Relaxed structures from a DFT study of GeH4 adsorbed on bare Al(111)

They can include metastable forms and reference structures, such as a clean host or a free molecule. Learned potentials proposed many of the starting structures, and made any amorphous part.

A slab (Al64GeH4), relaxed in r2SCAN+rVV10 with the first 32 atoms held:
69
Lattice="11.281 0 0 -5.6405 9.7697 0 0 0 24" pbc="T T F"
Al 0 1.628 5
Al 2.82 1.628 5
Al 5.641 1.628 5
Al 8.461 1.628 5
Al -1.41 4.071 5
Al 1.41 4.071 5
Al 4.23 4.071 5
Al 7.051 4.071 5
Al -2.82 6.513 5
Al 0 6.513 5
Al 2.82 6.513 5
Al 5.641 6.513 5
Al -4.23 8.956 5
Al -1.41 8.956 5
Al 1.41 8.956 5
Al 4.23 8.956 5
Al 1.41 0.814 7.303
Al 4.23 0.814 7.303
Al 7.051 0.814 7.303
Al 9.871 0.814 7.303
Al 0 3.257 7.303
Al 2.82 3.257 7.303
Al 5.641 3.257 7.303
Al 8.461 3.257 7.303
Al -1.41 5.699 7.303
Al 1.41 5.699 7.303
Al 4.23 5.699 7.303
Al 7.051 5.699 7.303
Al -2.82 8.141 7.303
Al 0 8.141 7.303
Al 2.82 8.141 7.303
Al 5.641 8.141 7.303
Al 2.808 0.006 9.626
Al 5.626 0.009 9.625
Al 8.447 0.008 9.621
Al 11.27 0.006 9.623
Al 1.399 2.446 9.617
Al 4.219 2.448 9.625
Al 9.857 2.449 9.621
Al 7.037 2.45 9.624
Al -0.015 4.892 9.612
Al 2.811 4.89 9.612
Al 5.629 4.892 9.626
Al 8.446 4.893 9.625
Al -1.426 7.336 9.621
Al 1.396 7.337 9.613
Al 4.221 7.335 9.618
Al 7.038 7.334 9.626
Al -0.018 1.638 11.947
Al -1.429 4.081 11.948
Al 1.392 4.079 11.928
Al -0.019 6.524 11.934
Al 2.803 6.523 11.929
Al 1.391 8.965 11.948
Al 4.212 8.965 11.947
Al 2.803 1.638 11.956
Al 5.622 1.638 11.958
Al 8.442 1.639 11.951
Al 4.213 4.08 11.953
Al 7.032 4.08 11.959
Al -2.838 6.523 11.959
Al 5.622 6.522 11.957
Al -4.248 8.965 11.957
Al -1.428 8.965 11.959
H 1.43 4.213 15.197
H 0.204 6.371 15.221
H 2.686 6.354 15.208
Ge 1.443 5.642 15.726
H 1.451 5.629 17.249

A slab (Al64GeH4), relaxed in r2SCAN+rVV10 with the first 32 atoms held:
69
Lattice="11.281 0 0 -5.6405 9.7697 0 0 0 24" pbc="T T F"
Al 0 1.628 5
Al 2.82 1.628 5
Al 5.641 1.628 5
Al 8.461 1.628 5
Al -1.41 4.071 5
Al 1.41 4.071 5
Al 4.23 4.071 5
Al 7.051 4.071 5
Al -2.82 6.513 5
Al 0 6.513 5
Al 2.82 6.513 5
Al 5.641 6.513 5
Al -4.23 8.956 5
Al -1.41 8.956 5
Al 1.41 8.956 5
Al 4.23 8.956 5
Al 1.41 0.814 7.303
Al 4.23 0.814 7.303
Al 7.051 0.814 7.303
Al 9.871 0.814 7.303
Al 0 3.257 7.303
Al 2.82 3.257 7.303
Al 5.641 3.257 7.303
Al 8.461 3.257 7.303
Al -1.41 5.699 7.303
Al 1.41 5.699 7.303
Al 4.23 5.699 7.303
Al 7.051 5.699 7.303
Al -2.82 8.141 7.303
Al 0 8.141 7.303
Al 2.82 8.141 7.303
Al 5.641 8.141 7.303
Al 2.805 0.008 9.625
Al 5.626 0.009 9.621
Al 8.448 0.006 9.621
Al 11.268 0.006 9.625
Al 1.398 2.448 9.625
Al 7.036 2.45 9.621
Al 9.858 2.447 9.618
Al 4.217 2.45 9.624
Al -0.012 4.89 9.612
Al 2.809 4.891 9.625
Al 5.626 4.893 9.624
Al 8.444 4.892 9.617
Al -1.426 7.336 9.613
Al 1.399 7.335 9.614
Al 4.217 7.334 9.626
Al 7.034 7.335 9.623
Al 8.442 1.638 11.947
Al -1.43 4.081 11.937
Al -2.841 6.523 11.943
Al -0.018 6.524 11.926
Al -1.429 8.966 11.948
Al 1.391 8.966 11.944
Al -0.018 1.639 11.954
Al 2.801 1.638 11.958
Al 5.62 1.639 11.952
Al 1.393 4.08 11.951
Al 4.211 4.08 11.958
Al 7.03 4.08 11.952
Al 2.802 6.522 11.954
Al 5.621 6.523 11.96
Al -4.25 8.966 11.959
Al 4.212 8.965 11.954
H 0.1 6.657 14.968
H -1.064 4.514 15.419
H -2.341 6.648 15.403
Ge -1.016 5.995 15.77
H -0.746 6.167 17.259

A slab (Al64GeH4), relaxed in r2SCAN+rVV10 with the first 32 atoms held:
69
Lattice="11.281 0 0 -5.6405 9.7697 0 0 0 24" pbc="T T F"
Al 0 1.628 5
Al 2.82 1.628 5
Al 5.641 1.628 5
Al 8.461 1.628 5
Al -1.41 4.071 5
Al 1.41 4.071 5
Al 4.23 4.071 5
Al 7.051 4.071 5
Al -2.82 6.513 5
Al 0 6.513 5
Al 2.82 6.513 5
Al 5.641 6.513 5
Al -4.23 8.956 5
Al -1.41 8.956 5
Al 1.41 8.956 5
Al 4.23 8.956 5
Al 1.41 0.814 7.303
Al 4.23 0.814 7.303
Al 7.051 0.814 7.303
Al 9.871 0.814 7.303
Al 0 3.257 7.303
Al 2.82 3.257 7.303
Al 5.641 3.257 7.303
Al 8.461 3.257 7.303
Al -1.41 5.699 7.303
Al 1.41 5.699 7.303
Al 4.23 5.699 7.303
Al 7.051 5.699 7.303
Al -2.82 8.141 7.303
Al 0 8.141 7.303
Al 2.82 8.141 7.303
Al 5.641 8.141 7.303
Al 2.811 0.006 9.625
Al 5.63 0.009 9.624
Al 8.45 0.008 9.621
Al 11.272 0.004 9.622
Al 1.402 2.445 9.613
Al 4.222 2.449 9.626
Al 9.858 2.448 9.616
Al 7.039 2.451 9.625
Al -0.011 4.894 9.607
Al 2.814 4.893 9.615
Al 5.631 4.893 9.626
Al 8.447 4.894 9.621
Al -1.423 7.337 9.623
Al 1.4 7.338 9.62
Al 4.222 7.335 9.623
Al 7.041 7.335 9.627
Al -0.013 1.639 11.941
Al -1.425 4.083 11.931
Al 1.399 4.082 11.921
Al -0.013 6.526 11.941
Al 2.807 6.524 11.946
Al 4.218 8.966 11.95
Al 2.807 1.64 11.955
Al 5.628 1.64 11.959
Al 8.448 1.641 11.952
Al 4.217 4.081 11.957
Al 7.037 4.082 11.958
Al -2.833 6.525 11.958
Al 5.627 6.524 11.957
Al -4.243 8.967 11.957
Al -1.423 8.968 11.957
Al 1.397 8.968 11.95
H 1.474 4.146 14.98
H -0.99 4.367 15.131
H 0.11 2.252 15.835
Ge 0.243 3.768 15.798
H 0.381 4.316 17.212

A slab (Al64GeH4), relaxed in rev-vdW-DF2 with the first 32 atoms held:
69
Lattice="11.4311 0 0 -5.7155 9.8996 0 0 0 24.3192" pbc="T T F"
Al 0 1.65 5.066
Al 2.857 1.65 5.066
Al 5.716 1.65 5.066
Al 8.573 1.65 5.066
Al -1.429 4.125 5.066
Al 1.429 4.125 5.066
Al 4.286 4.125 5.066
Al 7.145 4.125 5.066
Al -2.857 6.6 5.066
Al 0 6.6 5.066
Al 2.857 6.6 5.066
Al 5.716 6.6 5.066
Al -4.286 9.075 5.066
Al -1.429 9.075 5.066
Al 1.429 9.075 5.066
Al 4.286 9.075 5.066
Al 1.429 0.825 7.4
Al 4.286 0.825 7.4
Al 7.145 0.825 7.4
Al 10.002 0.825 7.4
Al 0 3.3 7.4
Al 2.858 3.3 7.4
Al 5.716 3.3 7.4
Al 8.573 3.3 7.4
Al -1.429 5.775 7.4
Al 1.429 5.775 7.4
Al 4.286 5.775 7.4
Al 7.145 5.775 7.4
Al -2.857 8.249 7.4
Al 0 8.249 7.4
Al 2.858 8.249 7.4
Al 5.716 8.249 7.4
Al 5.727 4.939 9.746
Al -4.272 7.416 9.738
Al 4.293 7.418 9.738
Al -5.707 9.898 9.737
Al -2.843 9.895 9.746
Al 2.862 9.897 9.75
Al -1.421 2.472 9.755
Al 1.438 2.472 9.751
Al 4.298 2.468 9.753
Al 7.155 2.469 9.758
Al -2.846 4.942 9.757
Al 0.009 4.945 9.755
Al 2.865 4.943 9.751
Al -1.416 7.418 9.757
Al 1.435 7.42 9.755
Al 0.011 9.894 9.758
Al 0.021 1.639 12.116
Al 2.879 1.638 12.118
Al 5.737 1.638 12.13
Al 8.595 1.638 12.132
Al -1.407 4.113 12.132
Al 1.449 4.113 12.123
Al 4.308 4.113 12.118
Al 7.166 4.113 12.129
Al -2.836 6.587 12.124
Al 0.021 6.587 12.132
Al 2.878 6.588 12.116
Al 5.737 6.586 12.09
Al -4.264 9.063 12.09
Al -1.408 9.062 12.129
Al 1.45 9.062 12.132
Al 4.306 9.064 12.093
H 4.522 8.94 15.317
H 5.773 6.773 15.358
H -4.406 8.941 15.357
Ge 5.765 8.223 15.87
H 5.74 8.239 17.407

A slab (Al64GeH4), relaxed in vdW-DF2 with the first 32 atoms held:
69
Lattice="11.5698 0 0 -5.7849 10.0198 0 0 0 24.6144" pbc="T T F"
Al 0 1.67 5.128
Al 2.892 1.67 5.128
Al 5.785 1.67 5.128
Al 8.678 1.67 5.128
Al -1.446 4.175 5.128
Al 1.446 4.175 5.128
Al 4.338 4.175 5.128
Al 7.231 4.175 5.128
Al -2.892 6.68 5.128
Al 0 6.68 5.128
Al 2.892 6.68 5.128
Al 5.785 6.68 5.128
Al -4.338 9.185 5.128
Al -1.446 9.185 5.128
Al 1.446 9.185 5.128
Al 4.338 9.185 5.128
Al 1.446 0.835 7.49
Al 4.338 0.835 7.49
Al 7.231 0.835 7.49
Al 10.124 0.835 7.49
Al 0 3.34 7.49
Al 2.892 3.34 7.49
Al 5.785 3.34 7.49
Al 8.678 3.34 7.49
Al -1.446 5.845 7.49
Al 1.446 5.845 7.49
Al 4.338 5.845 7.49
Al 7.231 5.845 7.49
Al -2.892 8.349 7.49
Al 0 8.349 7.49
Al 2.892 8.349 7.49
Al 5.785 8.349 7.49
Al -1.425 2.495 9.875
Al 1.469 2.494 9.869
Al 4.364 2.491 9.872
Al 7.255 2.491 9.879
Al -2.866 4.994 9.877
Al 0.022 4.997 9.876
Al 2.913 4.996 9.869
Al 5.81 4.99 9.864
Al -4.309 7.498 9.855
Al -1.419 7.5 9.877
Al 1.466 7.502 9.875
Al 4.357 7.5 9.854
Al -5.763 10.011 9.854
Al -2.863 10.008 9.864
Al 0.024 10.006 9.879
Al 2.91 10.01 9.869
Al 5.824 6.655 12.239
Al -4.298 9.163 12.239
Al 4.377 9.163 12.244
Al 0.039 1.648 12.273
Al 2.931 1.647 12.274
Al 5.824 1.647 12.292
Al 8.718 1.647 12.293
Al -1.406 4.152 12.295
Al 1.485 4.152 12.281
Al 4.377 4.153 12.274
Al 7.272 4.153 12.29
Al -2.852 6.657 12.284
Al 0.04 6.656 12.295
Al 2.931 6.657 12.273
Al -1.407 9.161 12.29
Al 1.486 9.161 12.294
H 5.853 6.854 15.781
H -4.459 9.025 15.784
H 4.602 9.028 15.764
Ge 5.851 8.304 16.301
H 5.839 8.309 17.841
